Relaxed surfaces of NaBiTe2 (Fd-3m)

Miller indices refer to the conventional cell with roughly a = 12.7 Å. A slab's termination, or an adsorbate's site, needn't be the most stable one. Unless it was free, the lattice is the bulk crystal's, which may come from another functional.

A (100) slab (8 Bi, 8 Na and 16 Te atoms), relaxed in r2SCAN+rVV10:
32
Lattice="8.9914 0 0 0 8.9914 0 0 0 24.422" pbc="T T F"
Te 0.106 0 7.288
Te 4.389 0 7.288
Na 6.744 2.196 7.481
Te 0.005 4.496 7.47
Te 4.491 4.496 7.47
Na 6.744 6.795 7.481
Bi 2.248 2.156 7.658
Bi 2.248 6.835 7.658
Na 4.524 0 10.403
Na 8.963 0 10.403
Bi 4.587 4.496 10.487
Bi 8.9 4.496 10.487
Te 2.248 2.27 10.603
Te 2.248 6.721 10.603
Te 6.744 2.29 10.664
Te 6.744 6.702 10.664
Te 4.518 0 13.819
Te 8.969 0 13.819
Te 4.538 4.496 13.758
Te 8.949 4.496 13.758
Bi 6.744 2.339 13.935
Bi 6.744 6.652 13.935
Na 2.248 2.276 14.019
Na 2.248 6.715 14.019
Bi 0.092 0 16.764
Bi 4.404 0 16.764
Na 0.052 4.496 16.941
Na 4.444 4.496 16.941
Te 6.744 2.243 16.952
Te 6.744 6.749 16.952
Te 2.248 2.141 17.134
Te 2.248 6.85 17.134

A (210) slab (16 Bi, 16 Na and 32 Te atoms), relaxed in r2SCAN+rVV10:
64
Lattice="12.7157 0 0 -6.3579 14.2166 0 0 0 24.8592" pbc="T T F"
Te 6.487 7.102 7.272
Te 3.128 0.071 7.444
Te 9.452 0.012 7.453
Na 12.664 0.062 7.537
Te 0.224 7.072 7.506
Bi 6.384 0.056 7.736
Na 3.378 7.207 7.653
Bi 9.299 7.233 7.701
Te 6.243 2.791 8.618
Te -3.15 9.906 8.827
Te 3.144 10.084 8.783
Na 9.461 2.735 8.914
Te -0.008 2.886 8.912
Na 6.338 9.783 8.855
Bi 3.142 2.532 9.006
Bi 0.197 9.664 8.975
Na 6.378 5.787 10.084
Bi 3.185 12.847 10.119
Bi 0.152 5.658 10.185
Te 9.581 5.726 10.221
Na -3.241 12.846 10.159
Te -0.007 12.823 10.272
Te 6.28 12.787 10.311
Te 3.206 5.649 10.416
Na 6.37 1.512 11.549
Na 3.202 8.605 11.567
Bi -0.179 1.443 11.681
Te -0.015 8.531 11.682
Bi -3.248 8.557 11.703
Te 3.162 1.44 11.761
Te 9.547 1.413 11.763
Te 6.4 8.54 11.777
Te 0.042 4.255 13.082
Te -3.196 11.355 13.099
Te 3.189 11.382 13.096
Bi 3.11 4.238 13.156
Te 6.343 4.264 13.177
Bi 6.179 11.352 13.178
Na 9.56 4.189 13.292
Na 0.012 11.283 13.31
Te -3.152 7.146 14.443
Te 12.638 0.008 14.548
Te 3.223 7.069 14.638
Te -0.007 14.189 14.587
Bi 6.51 7.137 14.674
Na -3.241 14.165 14.7
Bi 3.185 14.164 14.74
Na 0.02 7.008 14.776
Bi 6.555 3.131 15.884
Te 6.35 9.909 15.947
Na 3.103 10.06 15.945
Bi -3.216 10.263 15.854
Te 3.208 2.889 16.032
Na -0.02 3.012 16.005
Te 9.502 2.711 16.076
Te -0.115 10.004 16.241
Bi 0.026 12.739 17.123
Bi 2.941 5.562 17.158
Na 9.736 5.588 17.206
Na 6.307 12.733 17.322
Te 6.582 5.723 17.353
Te -3.229 12.723 17.416
Te 3.094 12.783 17.406
Te 0.129 5.693 17.587

A (311) slab (12 Bi, 12 Na and 24 Te atoms), relaxed in r2SCAN+rVV10 with the first 20 atoms held:
48
Lattice="8.9914 0 0 -4.4957 14.9105 0 0 0 28.2388" pbc="T T F"
Te -0.046 2.725 12.173
Te 4.542 2.725 12.173
Te 2.248 10.222 12.193
Te -2.248 10.194 12.252
Na 2.248 4.744 13.161
Bi 6.744 4.744 13.161
Bi 0 12.199 13.161
Bi 4.496 12.199 13.161
Te -0.046 6.764 14.149
Te 4.542 6.764 14.149
Te -2.248 14.177 14.129
Te 2.248 14.205 14.07
Na 0 1.355 15.078
Na 4.496 1.355 15.078
Bi -2.248 8.811 15.078
Na 2.248 8.811 15.078
Te 6.744 3.444 16.027
Te -0.046 10.858 16.007
Te 4.542 10.858 16.007
Te 2.248 3.417 16.086
Na 0.064 0.314 7.803
Te 2.248 2.345 8.268
Te 6.694 2.054 8.425
Bi 0.031 3.935 9.496
Bi 4.385 4.114 9.594
Na -2.226 11.74 9.628
Te 2.224 6.081 10.264
Te 4.45 13.519 10.304
Te 0.001 13.541 10.427
Te 6.699 6.158 10.469
Na 2.24 0.684 10.943
Bi 6.719 0.509 11.035
Na 0.093 8.135 11.292
Na 4.365 8.133 11.27
Bi -2.291 12.97 16.784
Bi 4.586 5.401 16.91
Na 2.263 12.966 16.865
Bi -0.133 5.534 16.992
Te 6.686 7.45 17.914
Te -4.404 14.883 17.987
Te -0.09 14.856 18.021
Te 2.258 7.393 18.078
Bi 2.267 1.944 18.63
Na -0.055 9.367 18.613
Na 6.738 1.847 18.729
Te 0 4.048 19.824
Te 4.494 4.038 19.813
Bi 2.252 5.698 20.455

A (110) slab (12 Bi, 12 Na and 24 Te atoms), relaxed in r2SCAN+rVV10:
48
Lattice="8.9914 0 0 0 12.7157 0 0 0 28.3993" pbc="T T F"
Te 2.248 6.452 7.322
Te 2.248 0.17 7.5
Na 2.248 3.33 7.651
Bi 2.248 9.27 7.783
Na 0.149 6.323 9.605
Na 4.346 6.323 9.605
Bi 0.233 0.188 9.746
Bi 4.263 0.188 9.746
Te 4.592 3.127 9.705
Te 8.895 3.127 9.705
Te 0.052 9.538 9.703
Te 4.444 9.538 9.703
Te 6.744 0.004 11.827
Bi 6.744 3.116 11.898
Na 2.248 3.2 11.861
Te 6.744 6.299 11.926
Te 2.248 12.694 11.939
Te 2.248 6.379 12.037
Bi 2.248 9.396 11.965
Na 6.744 9.506 12.015
Te 4.509 3.21 14.2
Te 8.978 3.21 14.2
Bi 4.557 6.266 14.2
Bi 8.93 6.266 14.2
Te 0.062 9.529 14.2
Te 4.433 9.529 14.2
Na 4.711 12.711 14.2
Na 8.776 12.711 14.2
Te 2.248 6.379 16.363
Bi 2.248 9.396 16.435
Na 6.744 9.506 16.385
Bi 6.744 3.116 16.501
Na 2.248 3.2 16.538
Te 6.744 6.299 16.474
Te 2.248 12.694 16.461
Te 6.744 0.004 16.572
Bi 0.233 0.188 18.653
Bi 4.263 0.188 18.653
Te 4.592 3.127 18.694
Te 8.895 3.127 18.694
Te 0.052 9.538 18.696
Te 4.444 9.538 18.696
Na 0.149 6.323 18.794
Na 4.346 6.323 18.794
Bi 2.248 9.27 20.616
Na 2.248 3.33 20.748
Te 2.248 0.17 20.899
Te 2.248 6.452 21.077
